Relaxed point defects in GaAs3In2 (P3m1)

Each is one defect in a periodic cell, named by the atoms that it adds and removes. Nearby atoms may have rearranged, and its site needn't be the most stable one. Unless it was free, the lattice is the bulk crystal's, which may come from another functional.

One As vacancy (As26Ga9In18, charge -3), relaxed in r2SCAN+rVV10:
53
Lattice="-12.5962 0 0 -6.2981 -10.9086 0 -6.2981 3.6362 10.319" pbc="T T T"
Ga -18.889 -10.886 0.045
Ga -16.791 -7.276 0
Ga -8.376 -7.272 0.047
Ga -6.292 -3.613 0.025
Ga -8.358 0.005 0.011
As -16.832 -7.297 2.438
As -10.519 -3.631 2.386
As -4.189 0.007 2.425
As -12.574 -7.274 2.454
As -8.272 -7.334 2.493
As -6.293 -3.659 2.467
As -14.717 -3.573 2.459
As -8.405 0.023 2.452
As -12.591 0.184 2.487
In -10.553 -1.197 3.329
In -10.442 -8.457 3.398
In -14.712 -8.447 3.41
In -16.772 -4.887 3.419
In -8.44 -4.881 3.353
In -12.621 -4.833 3.369
In -6.298 -1.213 3.355
In -14.635 -1.142 3.444
In -18.773 -8.394 3.994
As -14.881 -8.609 6.047
As -10.277 -8.551 6.027
As -16.991 -4.961 6.045
As -12.71 -4.91 6.003
As -8.456 -4.81 5.973
As -10.472 -1.323 5.951
As -6.253 -1.206 5.983
As -14.661 -0.983 6.077
In -19.172 -6.522 6.757
In -10.995 1.11 6.777
In -14.836 -6.14 6.925
In -10.54 -6.087 6.889
In -16.724 -2.46 6.889
In -12.646 -2.442 6.889
In -6.254 1.24 6.912
In -8.339 -2.427 6.958
In -13.907 1.62 6.984
As -18.899 -6.043 9.486
As -10.513 1.208 9.481
As -23.084 -6.062 9.554
As -14.702 -6.061 9.573
As -20.967 -2.404 9.597
As -16.781 -2.434 9.558
As -12.587 -2.415 9.558
As -18.893 1.228 9.572
As -14.672 1.222 9.558
Ga -16.829 -7.275 10.293
Ga -18.876 -3.663 10.307
Ga -16.789 0 10.262
Ga -8.418 0.038 10.309

One As vacancy (As26Ga9In18, charge +1), relaxed in r2SCAN+rVV10:
53
Lattice="-12.5962 0 0 -6.2981 -10.9086 0 -6.2981 3.6362 10.319" pbc="T T T"
Ga -16.81 -7.254 0.036
Ga -8.381 -7.255 0.036
Ga -10.465 -3.65 0.03
Ga -14.725 -3.65 0.029
Ga -6.297 -3.641 0.015
Ga -8.38 -0.035 0.025
Ga -4.213 -0.034 0.023
As -12.597 -7.262 2.429
As -16.84 -7.318 2.479
As -8.348 -7.321 2.481
As -14.672 -3.554 2.462
As -6.294 -3.621 2.455
As -10.514 -3.544 2.465
As -8.48 -0.013 2.467
As -4.115 -0.006 2.465
In -14.396 -1.043 3.324
In -10.812 -1.024 3.319
In -18.887 -8.737 3.383
In -14.685 -8.482 3.377
In -10.507 -8.477 3.379
In -16.795 -4.834 3.407
In -12.591 -4.838 3.364
In -8.39 -4.832 3.408
In -6.294 -1.21 3.425
As -18.894 -8.538 5.996
As -14.704 -8.483 6.005
As -10.49 -8.482 6.006
As -16.799 -4.856 6.02
As -8.388 -4.856 6.021
As -12.594 -4.814 5.995
As -14.68 -1.209 5.956
As -10.507 -1.211 5.951
As -6.297 -1.201 6.04
In -18.891 -6.099 6.932
In -14.675 -6.057 6.919
In -10.513 -6.056 6.921
In -16.777 -2.426 6.934
In -8.411 -2.426 6.936
In -6.299 1.236 6.939
In -12.592 -2.391 6.964
In -14.702 1.183 6.959
In -10.49 1.18 6.96
As -23.07 -6.054 9.591
As -18.892 -6.09 9.578
As -14.711 -6.056 9.589
As -21.005 -2.435 9.59
As -16.779 -2.435 9.588
As -12.595 -2.422 9.594
As -18.892 1.169 9.604
As -14.686 1.196 9.587
As -10.502 1.197 9.588
Ga -12.593 -7.285 9.932
Ga -18.892 -3.647 10.307

One As vacancy (As26Ga9In18, charge -1), relaxed in r2SCAN+rVV10:
53
Lattice="-12.5962 0 0 -6.2981 -10.9086 0 -6.2981 3.6362 10.319" pbc="T T T"
Ga -8.387 -7.271 0.004
Ga -4.209 -7.273 0.004
Ga -6.3 -3.649 0.063
Ga -18.896 -10.788 0.151
As -12.596 -7.351 2.385
As -16.784 -7.242 2.446
As -8.408 -7.238 2.447
As -14.655 -3.566 2.428
As -10.543 -3.564 2.426
As -8.387 0.004 2.413
As -4.203 0.005 2.414
As -6.3 -3.675 2.497
As -12.593 0.325 2.647
In -12.598 -4.898 3.306
In -14.718 -8.489 3.417
In -10.474 -8.487 3.417
In -16.716 -4.818 3.382
In -8.482 -4.815 3.381
In -6.294 -1.222 3.371
In -14.638 -1.131 3.37
In -10.549 -1.13 3.369
In -18.893 -8.054 3.84
As -12.6 -4.984 5.947
As -8.409 -4.852 6.004
As -16.792 -4.849 6.005
As -14.672 -1.221 5.996
As -10.514 -1.225 5.997
As -6.294 -1.174 6.007
As -14.925 -8.596 6.057
As -10.266 -8.595 6.057
In -18.898 -6.396 6.446
In -14.722 -6.135 6.938
In -10.478 -6.137 6.939
In -12.595 -2.54 6.88
In -16.803 -2.407 6.962
In -8.379 -2.41 6.964
In -14.157 1.185 6.99
In -11.022 1.178 6.99
In -6.295 1.263 6.973
As -18.893 -6.181 9.292
As -12.594 -2.434 9.548
As -23.083 -6.058 9.59
As -14.707 -6.056 9.59
As -20.979 -2.435 9.595
As -16.806 -2.435 9.594
As -14.689 1.183 9.597
As -10.504 1.179 9.6
As -18.894 1.297 9.636
Ga -18.894 -3.738 10.221
Ga -20.971 0.015 10.307
Ga -16.817 0.016 10.305
Ga -14.66 3.62 10.284
Ga -10.531 3.619 10.284

One As vacancy (As26Ga9In18, charge -2, atomic moments summing to 0.6 μB), relaxed in r2SCAN+rVV10:
53
Lattice="-12.5962 0 0 -6.2981 -10.9086 0 -6.2981 3.6362 10.319" pbc="T T T"
Ga -8.393 -7.268 0.015
Ga -4.205 -7.27 0.006
Ga -6.304 -3.632 0.046
Ga -18.895 -10.842 0.09
As -16.823 -7.268 2.447
As -12.592 -7.313 2.429
As -14.682 -3.573 2.437
As -10.53 -3.584 2.413
As -8.396 0.012 2.431
As -4.196 0.013 2.429
As -8.354 -7.27 2.457
As -6.298 -3.667 2.484
As -12.595 0.258 2.554
In -12.606 -4.864 3.337
In -14.727 -8.469 3.409
In -10.458 -8.465 3.414
In -16.738 -4.848 3.4
In -8.465 -4.839 3.38
In -10.555 -1.151 3.357
In -6.295 -1.217 3.363
In -14.635 -1.139 3.391
In -18.876 -8.22 3.907
As -12.633 -4.954 5.975
As -16.884 -4.889 6.021
As -8.404 -4.85 5.999
As -10.497 -1.253 5.984
As -6.284 -1.183 5.993
As -14.667 -1.135 6.022
As -14.911 -8.585 6.051
As -10.254 -8.574 6.05
In -18.984 -6.522 6.579
In -14.773 -6.117 6.928
In -10.487 -6.112 6.922
In -12.611 -2.503 6.885
In -16.778 -2.426 6.93
In -10.989 1.16 6.94
In -6.276 1.255 6.941
In -8.365 -2.428 6.954
In -14.032 1.331 6.952
As -18.899 -6.108 9.388
As -23.086 -6.058 9.576
As -14.707 -6.056 9.579
As -20.975 -2.423 9.591
As -16.803 -2.425 9.575
As -12.597 -2.425 9.554
As -14.681 1.208 9.562
As -10.506 1.201 9.573
As -18.894 1.26 9.598
Ga -20.956 -7.275 10.302
Ga -16.835 -7.268 10.299
Ga -18.889 -3.706 10.269
Ga -16.803 0.014 10.285
Ga -8.389 0.016 10.304

One Ga vacancy (As27Ga8In18, charge -3), loosely relaxed in r2SCAN+rVV10:
53
Lattice="-12.5962 0 0 -6.2981 -10.9086 0 -6.2981 3.6362 10.319" pbc="T T T"
As -12.599 -0.011 1.961
As -16.815 -7.278 2.448
As -12.602 -7.262 2.436
As -8.387 -7.278 2.448
As -14.7 -3.607 2.444
As -10.497 -3.609 2.445
As -6.3 -3.635 2.44
As -8.408 -0.006 2.449
As -4.195 -0.003 2.448
In -18.899 -8.672 3.294
In -14.555 -1.114 3.302
In -10.644 -1.117 3.303
In -14.705 -8.486 3.402
In -10.497 -8.484 3.402
In -16.784 -4.854 3.371
In -8.412 -4.854 3.373
In -12.599 -4.831 3.401
In -6.301 -1.204 3.383
As -18.896 -8.495 5.952
As -14.681 -8.467 6.037
As -10.515 -8.468 6.037
As -12.599 -4.878 6.039
As -16.784 -4.849 5.993
As -8.415 -4.849 5.995
As -14.689 -1.208 5.96
As -10.509 -1.208 5.962
As -6.301 -1.176 6.003
In -18.897 -6.065 6.918
In -16.799 -2.418 6.933
In -8.398 -2.418 6.935
In -12.599 -2.434 6.964
In -14.698 1.209 6.964
In -10.498 1.211 6.964
In -14.717 -6.054 7.09
In -10.481 -6.056 7.09
In -6.3 1.214 7.097
As -18.899 -6.054 9.563
As -12.6 -2.466 9.606
As -21.003 -2.416 9.578
As -16.798 -2.415 9.575
As -14.711 1.215 9.603
As -10.485 1.218 9.604
As -23.164 -6.126 9.702
As -14.636 -6.117 9.701
As -18.894 1.32 9.707
Ga -21.023 -7.195 10.295
Ga -16.774 -7.191 10.295
Ga -23.044 -3.72 10.301
Ga -14.758 -3.714 10.3
Ga -18.901 -3.625 10.293
Ga -20.912 0.001 10.294
Ga -16.881 0 10.295
Ga -12.598 -0.015 10.302

One Ga vacancy (As27Ga8In18, charge -2, atomic moments summing to 0.6 μB), loosely relaxed in r2SCAN+rVV10:
53
Lattice="-12.5962 0 0 -6.2981 -10.9086 0 -6.2981 3.6362 10.319" pbc="T T T"
Ga -14.711 -10.897 0.016
Ga -10.492 -10.899 0.018
Ga -16.752 -7.326 0.01
Ga -8.44 -7.319 0.014
As -12.601 0.078 1.863
As -12.597 -7.266 2.444
As -14.687 -3.595 2.432
As -10.512 -3.59 2.434
As -6.301 -3.634 2.432
As -16.808 -7.249 2.463
As -8.385 -7.249 2.466
As -8.417 -0.002 2.467
As -4.184 -0.002 2.469
In -18.892 -8.641 3.291
In -14.514 -1.114 3.28
In -10.682 -1.107 3.286
In -14.706 -8.475 3.408
In -10.486 -8.474 3.409
In -16.777 -4.826 3.388
In -12.598 -4.833 3.397
In -8.421 -4.823 3.39
In -6.3 -1.223 3.399
As -18.898 -8.498 5.948
As -14.681 -1.199 5.943
As -10.515 -1.2 5.947
As -14.675 -8.483 6.04
As -10.527 -8.485 6.041
As -16.785 -4.855 6.01
As -12.603 -4.861 6.035
As -8.428 -4.859 6.013
As -6.301 -1.205 6.009
In -18.903 -6.075 6.921
In -16.782 -2.419 6.934
In -8.413 -2.422 6.934
In -12.599 -2.417 6.962
In -14.697 1.211 6.957
In -10.503 1.212 6.959
In -14.7 -6.068 7.059
In -10.513 -6.072 7.065
In -6.304 1.184 7.089
As -18.899 -6.077 9.577
As -12.596 -2.458 9.607
As -20.999 -2.433 9.581
As -16.793 -2.431 9.582
As -14.721 1.192 9.6
As -10.475 1.191 9.601
As -23.1 -6.09 9.69
As -14.707 -6.081 9.682
As -18.895 1.304 9.683
Ga -18.897 -3.643 10.305
Ga -20.891 -0.02 10.285
Ga -16.899 -0.017 10.287
Ga -12.598 -0.014 10.301

One In vacancy (As27Ga9In17, charge -3), loosely relaxed in r2SCAN+rVV10:
53
Lattice="-12.5962 0 0 -6.2981 -10.9086 0 -6.2981 3.6362 10.319" pbc="T T T"
Ga -14.691 -3.633 0.009
Ga -10.502 -3.632 0.008
Ga -6.299 -3.648 0.023
Ga -8.396 -0.004 0.018
Ga -4.199 -0.003 0.018
Ga -16.786 -7.282 0.163
Ga -8.414 -7.276 0.161
Ga -12.595 0.034 0.182
As -12.597 -7.284 2.426
As -6.296 -3.671 2.471
As -14.722 -3.6 2.456
As -10.474 -3.596 2.455
As -8.393 -0.003 2.463
As -4.191 -0.001 2.463
As -17.088 -7.487 2.575
As -8.113 -7.471 2.572
As -12.589 0.466 2.599
In -14.792 -8.426 3.332
In -10.4 -8.424 3.334
In -16.781 -5.009 3.33
In -8.413 -4.998 3.332
In -12.597 -4.836 3.336
In -14.554 -1.109 3.326
In -10.625 -1.106 3.329
In -6.291 -1.235 3.395
As -18.893 -8.501 5.571
As -14.707 -8.495 5.993
As -10.485 -8.494 5.994
As -16.81 -4.858 5.986
As -8.383 -4.857 5.987
As -12.597 -4.842 5.988
As -14.694 -1.19 5.984
As -10.496 -1.189 5.987
As -6.299 -1.204 6.034
In -18.894 -6.23 6.865
In -16.772 -2.438 6.943
In -8.42 -2.438 6.947
In -14.564 1.288 6.881
In -10.626 1.289 6.883
In -14.705 -6.067 6.955
In -10.489 -6.067 6.954
In -12.596 -2.41 6.963
In -6.298 1.24 6.971
As -18.894 -6.076 9.535
As -14.687 1.211 9.548
As -23.09 -6.058 9.597
As -14.697 -6.054 9.599
As -21.006 -2.428 9.595
As -16.787 -2.427 9.591
As -12.597 -2.444 9.612
As -18.894 1.249 9.616
As -10.505 1.211 9.55
Ga -18.896 -3.637 10.299

One In vacancy (As27Ga9In17, charge -2, atomic moments summing to 0.6 μB), relaxed in r2SCAN+rVV10:
53
Lattice="-12.5962 0 0 -6.2981 -10.9086 0 -6.2981 3.6362 10.319" pbc="T T T"
Ga -14.693 -3.638 0.016
Ga -10.497 -3.638 0.015
Ga -6.299 -3.645 0.017
Ga -8.404 0.002 0.004
Ga -4.194 0 0.005
Ga -16.801 -7.288 0.108
Ga -8.393 -7.289 0.098
Ga -12.597 -0.001 0.178
As -12.597 -7.297 2.449
As -17.043 -7.422 2.532
As -8.174 -7.408 2.527
As -14.708 -3.609 2.462
As -10.48 -3.605 2.462
As -6.292 -3.648 2.462
As -8.419 -0.012 2.45
As -4.176 -0.018 2.452
As -12.596 0.461 2.576
In -16.788 -4.963 3.348
In -14.536 -1.125 3.327
In -10.648 -1.12 3.332
In -14.791 -8.478 3.375
In -10.41 -8.488 3.381
In -8.39 -4.947 3.357
In -12.593 -4.847 3.356
In -6.298 -1.222 3.397
As -18.892 -8.485 5.596
As -14.718 -8.495 6.011
As -10.471 -8.494 6.015
As -16.822 -4.856 5.991
As -8.368 -4.857 5.998
As -12.597 -4.84 5.997
As -14.692 -1.169 5.977
As -10.499 -1.17 5.981
As -6.296 -1.21 6.023
In -18.891 -6.234 6.884
In -14.711 -6.059 6.95
In -16.764 -2.433 6.939
In -12.597 -2.398 6.94
In -8.423 -2.431 6.942
In -14.545 1.293 6.897
In -10.643 1.294 6.898
In -10.484 -6.057 6.952
In -6.297 1.226 6.966
As -18.894 -6.077 9.547
As -23.108 -6.067 9.594
As -14.68 -6.069 9.593
As -21.003 -2.435 9.597
As -16.787 -2.435 9.596
As -12.595 -2.441 9.589
As -18.893 1.222 9.609
As -14.688 1.209 9.56
As -10.502 1.208 9.561
Ga -18.896 -3.65 10.312

One interstitial As atom (As28Ga9In18, charge +1), loosely relaxed in r2SCAN+rVV10:
55
Lattice="-12.5962 0 0 -6.2981 -10.9086 0 -6.2981 3.6362 10.319" pbc="T T T"
Ga -12.545 -7.271 0.039
Ga -2.276 -3.824 0.017
Ga -6.365 -3.629 0.009
Ga -4.23 -0.039 0.047
Ga -14.425 -10.872 0.061
Ga -8.412 -7.221 0.061
Ga -4.198 -7.104 0.099
Ga -10.563 -3.568 0.062
As -11.069 -0.285 0.35
As -14.677 -3.71 2.445
As -6.297 -3.633 2.435
As -12.471 0.072 2.411
As -12.546 -7.301 2.472
As -8.406 -7.264 2.484
As -16.739 -7.217 2.507
As -10.517 -3.603 2.493
As -8.352 -0.032 2.494
As -4.146 0.009 2.48
In -14.651 -1.282 3.293
In -14.652 -8.511 3.379
In -18.858 -8.397 3.38
In -12.57 -4.893 3.435
In -16.807 -4.8 3.438
In -8.395 -4.823 3.385
In -6.241 -1.235 3.408
In -10.471 -8.496 3.481
In -10.454 -1.224 3.547
As -14.626 -1.197 5.938
As -18.888 -8.51 5.996
As -14.725 -8.508 5.996
As -8.386 -4.886 5.994
As -16.818 -4.806 6.026
As -6.261 -1.27 6.008
As -10.524 -8.502 6.108
As -12.594 -4.868 6.063
As -10.448 -1.24 6.139
In -18.882 -6.089 6.939
In -14.738 -6.08 6.878
In -6.356 1.143 6.915
In -10.48 -6.061 7.008
In -8.338 -2.491 6.983
In -16.72 -2.39 6.967
In -12.589 -2.439 6.983
In -14.684 1.197 6.964
In -10.508 1.206 6.995
As -14.917 -6.004 9.517
As -19.159 0.878 9.527
As -18.761 -6.048 9.575
As -22.576 -5.724 9.598
As -20.985 -2.502 9.607
As -16.779 -2.367 9.611
As -12.623 -2.417 9.615
As -14.732 1.248 9.598
As -10.563 1.183 9.623
Ga -7.004 3.234 10.03

One interstitial As atom (As28Ga9In18, charge -1), loosely relaxed in r2SCAN+rVV10:
55
Lattice="-12.5962 0 0 -6.2981 -10.9086 0 -6.2981 3.6362 10.319" pbc="T T T"
Ga -4.133 -0.029 0.011
Ga -14.513 -3.818 0.136
Ga -6.402 -3.83 0.109
As -16.759 -7.304 2.393
As -12.521 -7.249 2.368
As -8.408 -7.239 2.368
As -10.46 -3.618 2.43
As -12.57 0.004 2.407
As -8.351 0.008 2.406
As -4.159 -0.046 2.436
As -14.638 -3.704 2.54
As -6.285 -3.703 2.519
In -18.917 -8.455 3.278
In -14.608 -8.456 3.303
In -10.462 -8.509 3.336
In -6.279 -1.24 3.346
In -16.765 -4.925 3.419
In -12.505 -4.881 3.433
In -8.411 -4.871 3.44
In -14.641 -1.239 3.359
In -10.46 -1.19 3.363
As -18.858 -8.46 5.865
As -14.689 -8.486 5.89
As -10.469 -8.495 5.958
As -12.547 -4.868 6.038
As -16.755 -4.847 6.023
As -8.37 -4.847 6.045
As -14.645 -1.195 5.982
As -10.462 -1.224 5.997
As -6.264 -1.198 5.971
In -18.856 -6.088 6.945
In -14.659 -6.103 6.944
In -16.753 -2.404 6.92
In -12.569 -2.429 6.94
In -8.346 -2.404 6.949
In -14.632 1.244 6.914
In -10.496 1.188 6.943
In -6.299 1.233 6.923
In -10.454 -6.094 6.962
As -9.109 1.65 9.29
As -11.797 1.653 9.291
As -16.755 -2.376 9.542
As -23.049 -6.082 9.585
As -18.823 -5.996 9.577
As -14.666 -5.986 9.575
As -20.939 -2.48 9.578
As -12.563 -2.492 9.57
As -18.802 1.228 9.562
As -14.701 1.232 9.555
Ga -18.834 -3.621 10.247
Ga -14.68 -3.612 10.249
Ga -20.919 -7.259 10.288
Ga -12.581 -7.262 10.289
Ga -23.047 -3.678 10.295
Ga -16.749 0.046 10.284

One interstitial As atom (As28Ga9In18, charge -3), loosely relaxed in r2SCAN+rVV10:
55
Lattice="-12.5962 0 0 -6.2981 -10.9086 0 -6.2981 3.6362 10.319" pbc="T T T"
Ga -12.528 -7.24 0.031
Ga -14.768 -3.765 0.023
Ga -8.36 -7.236 0.057
Ga -10.501 -3.542 0.054
Ga -8.125 0.086 0.257
As -16.4 -9.467 0.532
As -16.722 -7.125 2.296
As -4.143 -0.039 2.43
As -12.501 0.084 2.388
As -12.555 -7.297 2.46
As -8.374 -7.308 2.485
As -14.717 -3.581 2.464
As -10.466 -3.598 2.489
As -6.245 -3.645 2.453
As -8.19 -0.031 2.712
In -12.61 -4.836 3.315
In -10.475 -8.557 3.447
In -18.739 -8.365 3.364
In -14.744 -8.404 3.411
In -8.349 -4.858 3.38
In -10.43 -1.159 3.395
In -14.58 -1.132 3.379
In -16.762 -4.857 3.508
In -6.129 -1.301 3.547
As -12.745 -4.737 5.919
As -18.878 -8.495 6.004
As -10.517 -8.124 6.008
As -8.38 -4.83 6.001
As -10.487 -1.253 6.035
As -14.731 -1.048 6.013
As -14.681 -8.492 6.05
As -16.818 -4.774 6.118
As -6.188 -1.138 6.125
In -18.904 -6.073 6.966
In -14.724 -6.063 6.966
In -8.298 -2.396 6.958
In -12.692 -2.339 6.973
In -10.487 1.179 6.969
In -6.18 1.333 6.981
In -14.812 1.397 6.961
In -16.719 -2.357 7.079
In -10.625 -5.404 7.295
As -23.388 -7.337 9.095
Ga -10.418 -3.807 9.491
As -14.766 -6.05 9.597
As -18.762 -6.036 9.605
As -20.92 -2.455 9.58
As -12.597 -2.407 9.601
As -19.033 1.013 9.622
As -10.513 1.163 9.595
As -14.691 1.33 9.636
As -16.728 -2.363 9.702
Ga -12.651 0.012 10.307
Ga -6.56 3.422 10.269
Ga -10.468 3.603 10.305

One interstitial Ga atom (As27Ga10In18, charge +3), relaxed in r2SCAN+rVV10:
55
Lattice="-12.5962 0 0 -6.2981 -10.9086 0 -6.2981 3.6362 10.319" pbc="T T T"
Ga -12.586 -7.26 0.008
Ga -8.4 -7.262 0.009
Ga -6.284 -3.623 0.008
Ga -2.111 -3.623 0.006
Ga -4.197 -0.01 0.016
Ga -16.795 -9.719 1.765
As -16.794 -7.31 2.448
As -12.548 -7.237 2.438
As -8.441 -7.237 2.439
As -10.495 -3.687 2.419
As -14.665 -3.643 2.447
As -6.323 -3.646 2.449
As -12.599 0.021 2.443
As -8.392 0.024 2.443
As -4.199 0.01 2.454
In -10.495 -8.488 3.407
In -12.583 -4.849 3.431
In -8.406 -4.85 3.434
In -19.028 -8.413 3.498
In -14.559 -8.411 3.497
In -16.791 -4.735 3.46
In -10.494 -1.357 3.476
In -14.788 -1.272 3.485
In -6.206 -1.272 3.485
As -10.498 -8.521 6.019
As -16.793 -4.862 6.038
As -12.617 -4.828 6.042
As -8.375 -4.831 6.044
As -10.495 -1.2 6.05
As -18.889 -8.482 6.071
As -14.706 -8.486 6.071
As -14.685 -1.206 6.062
As -6.308 -1.208 6.061
In -10.497 -6.075 6.794
In -18.89 -6.061 6.979
In -14.696 -6.064 6.977
In -16.794 -2.432 6.958
In -12.584 -2.418 6.98
In -8.407 -2.419 6.981
In -14.694 1.218 6.975
In -10.5 1.209 6.989
In -6.303 1.216 6.973
As -23.087 -6.052 9.594
As -18.851 -6.038 9.599
As -14.731 -6.04 9.598
As -20.967 -2.399 9.602
As -16.79 -2.431 9.585
As -12.616 -2.4 9.602
As -18.893 1.18 9.594
As -14.691 1.182 9.595
As -10.495 1.215 9.609
Ga -10.493 -3.52 10.263
Ga -16.792 -0.009 10.305
Ga -14.584 3.588 10.262
Ga -6.405 3.585 10.262

One interstitial In atom (As27Ga9In19, charge +3), relaxed in r2SCAN+rVV10:
55
Lattice="-12.5962 0 0 -6.2981 -10.9086 0 -6.2981 3.6362 10.319" pbc="T T T"
Ga -16.798 -7.279 0.022
Ga -12.597 -7.282 0.031
Ga -8.396 -7.279 0.021
Ga -14.696 -3.644 0.021
Ga -10.498 -3.642 0.022
Ga -6.3 -3.647 0.034
Ga -8.396 -0.007 0.02
Ga -4.201 -0.006 0.02
As -16.737 -7.23 2.448
As -8.447 -7.232 2.447
As -14.679 -3.693 2.446
As -10.513 -3.688 2.448
As -12.588 0.029 2.448
As -8.345 0.044 2.447
As -4.237 0.04 2.447
As -12.59 -7.287 2.461
As -6.3 -3.622 2.461
In -18.889 -8.313 3.292
In -14.813 -1.283 3.281
In -10.364 -1.278 3.286
In -14.683 -8.471 3.418
In -10.498 -8.475 3.416
In -12.594 -4.883 3.405
In -16.81 -4.82 3.385
In -8.385 -4.823 3.388
In -6.292 -1.218 3.396
In -12.595 0.001 5.114
As -14.669 -8.467 6.02
As -10.538 -8.467 6.018
As -18.903 -8.447 6.038
As -16.756 -4.86 5.999
As -12.595 -4.903 6.009
As -8.43 -4.867 6.002
As -14.736 -1.238 6.024
As -10.456 -1.236 6.029
As -6.298 -1.19 6.01
In -14.683 -6.075 7.007
In -10.507 -6.076 7.008
In -18.888 -5.906 7.021
In -16.915 -2.499 7.04
In -8.275 -2.502 7.037
In -6.306 1.213 6.994
In -12.596 -2.562 7.058
In -14.818 1.26 7.071
In -10.389 1.262 7.076
As -23.088 -6.065 9.63
As -18.894 -6.076 9.618
As -14.701 -6.065 9.628
As -20.997 -2.432 9.632
As -16.791 -2.43 9.635
As -18.896 1.189 9.619
As -12.596 -2.432 9.654
As -14.693 1.201 9.663
As -10.502 1.201 9.667
Ga -12.598 -7.289 10.213

As in place of one In atom (As73Ga24In47, charge +2), relaxed in r2SCAN+rVV10:
144
Lattice="6.2981 10.9086 -10.319 6.2981 10.9086 10.319 12.5962 -7.2724 -10.319" pbc="T T T"
As 18.871 3.627 -18.205
In 16.769 2.417 -17.275
In 18.938 6.042 -17.277
As 16.767 2.407 -14.654
As 18.991 6.007 -14.574
As 14.746 6.068 -14.639
In 14.66 1.192 -13.701
In 16.794 4.798 -13.657
In 12.629 4.851 -13.692
In 10.494 8.489 -13.695
In 14.682 8.494 -13.696
In 18.938 8.516 -13.656
As 12.597 -2.424 -11.057
As 10.497 1.218 -11.056
As 14.687 1.207 -11.066
As 12.591 4.851 -11.058
As 10.497 8.487 -11.057
As 14.685 8.489 -11.062
As 16.79 12.122 -11.057
As 20.993 12.131 -11.065
As 16.771 4.853 -11.043
As 18.877 8.503 -11.042
Ga 18.838 3.603 -10.366
Ga 20.996 7.342 -10.367
Ga 12.592 0.003 -10.322
Ga 16.772 -0.011 -10.32
Ga 10.499 3.644 -10.314
Ga 14.672 3.629 -10.315
Ga 8.4 7.302 -10.298
Ga 12.595 7.275 -10.319
Ga 16.777 7.287 -10.309
Ga 10.498 10.913 -10.334
Ga 14.697 10.914 -10.318
Ga 18.893 10.939 -10.313
Ga 23.094 10.942 -10.319
As 14.696 -3.608 -7.887
As 8.396 0.003 -7.868
As 12.585 0.014 -7.881
As 10.498 3.646 -7.873
As 14.696 3.639 -7.879
As 12.593 7.267 -7.878
As 16.787 7.277 -7.875
As 10.514 10.901 -7.883
As 14.7 10.914 -7.878
As 18.894 10.908 -7.878
As 16.791 14.539 -7.872
As 20.979 14.55 -7.881
As 10.517 -3.645 -7.839
As 8.396 7.303 -7.839
In 14.691 -1.178 -6.955
In 16.812 2.443 -6.97
In 18.887 6.067 -6.95
In 12.617 9.688 -6.951
In 20.989 9.675 -6.97
In 8.395 9.754 -6.955
In 10.453 13.314 -6.956
In 10.499 -1.206 -6.94
In 8.408 2.43 -6.933
In 12.597 2.437 -6.935
In 6.297 6.073 -6.939
In 10.496 6.069 -6.936
In 14.693 6.062 -6.936
In 16.796 9.702 -6.936
In 14.694 13.333 -6.933
In 18.89 13.33 -6.933
As 10.516 -1.258 -4.321
As 6.286 -1.206 -4.338
As 14.69 -1.174 -4.334
As 4.202 2.435 -4.328
As 8.411 2.407 -4.313
As 16.81 2.432 -4.345
As 12.58 2.451 -4.318
As 6.331 6.091 -4.318
As 10.454 6.101 -4.313
As 14.69 6.056 -4.316
As 18.893 6.061 -4.331
As 12.62 9.684 -4.325
As 16.798 9.704 -4.317
As 20.996 9.68 -4.345
As 8.395 9.813 -4.254
As 10.394 13.281 -4.255
As 14.638 13.35 -4.312
As 18.866 13.334 -4.316
As 12.583 16.923 -4.318
As 16.815 16.967 -4.312
In 6.297 1.217 -3.377
In 10.516 1.191 -3.371
In 14.696 1.263 -3.381
In 8.396 4.831 -3.351
In 4.211 4.869 -3.381
In 12.574 4.883 -3.37
In 16.799 4.852 -3.376
In 14.726 8.472 -3.355
In 18.898 8.485 -3.377
As 8.397 12.126 -3.394
In 16.759 12.128 -3.371
In 14.713 15.773 -3.352
In 6.254 8.507 -3.342
In 10.539 8.513 -3.335
In 12.595 12.075 -3.335
In 10.453 15.794 -3.341
As 8.396 12.12 -0.863
As 2.1 1.211 -0.746
As 6.297 1.209 -0.738
As 4.196 4.842 -0.742
As 8.383 4.833 -0.717
As 12.59 4.844 -0.736
As 16.796 4.849 -0.738
As 6.29 8.457 -0.726
As 10.505 8.457 -0.719
As 14.711 8.475 -0.716
As 12.623 12.125 -0.719
As 10.515 15.778 -0.726
As 14.699 15.776 -0.717
As 12.598 19.398 -0.742
Ga 2.099 3.637 -0.019
Ga 6.278 3.625 0.022
Ga 10.495 3.636 0.006
Ga 14.696 3.646 -0.002
Ga 8.396 7.253 0.018
Ga 12.622 7.258 0.014
Ga 16.818 7.265 0.021
Ga 10.556 10.876 -0.042
Ga 14.725 10.901 0.013
Ga 12.615 14.562 0.017
As 4.204 7.281 2.436
As 6.328 10.927 2.394
As 10.465 10.927 2.4
As 8.396 14.509 2.393
As 10.492 18.173 2.437
As 6.276 3.624 2.48
As 8.397 7.264 2.453
As 12.594 7.273 2.452
As 12.603 14.552 2.452
In 6.291 6.062 3.38
In 10.501 6.053 3.388
In 14.697 6.062 3.381
In 8.396 9.692 3.374
In 12.578 9.71 3.355
In 10.502 13.341 3.371
As 8.386 9.686 5.992
In 6.287 8.466 6.939
In 8.397 12.124 6.933
Ga 6.301 10.917 10.301
